Relaxed crystal structures

Ag3Te2 (P-421m), relaxed in HSE06:
{"group": "P-42_1m", "cell": {"a": 7.254, "c": 5.072}, "sites": [["Ag", "2a", 0, 0, 0], ["Ag", "4e", 0.1453, 0.6453, 0.2327], ["Te", "4e", 0.2669, 0.7669, 0.7294]]}

Ag3Te2 (C2/m), relaxed in HSE06:
{"group": "C2/m", "cell": {"a": 8.547, "b": 4.835, "c": 12.783, "beta": 90.44}, "sites": [["Ag", "4i", 0.0159, 0, 0.3224], ["Ag", "4i", 0.1052, 0, 0.912], ["Ag", "4i", 0.3403, 0, 0.7474], ["Te", "4i", 0.2153, 0, 0.1344], ["Te", "4i", 0.4101, 0, 0.4081]]}

IrSb2 (P21/c), relaxed in HSE06:
{"group": "P2_1/c", "cell": {"a": 6.604, "b": 6.56, "c": 6.709, "beta": 115.09}, "sites": [["Ir", "4e", 0.2278, 0.001, 0.2083], ["Sb", "4e", 0.156, 0.6374, 0.3209], ["Sb", "4e", 0.3501, 0.1335, 0.6215]]}
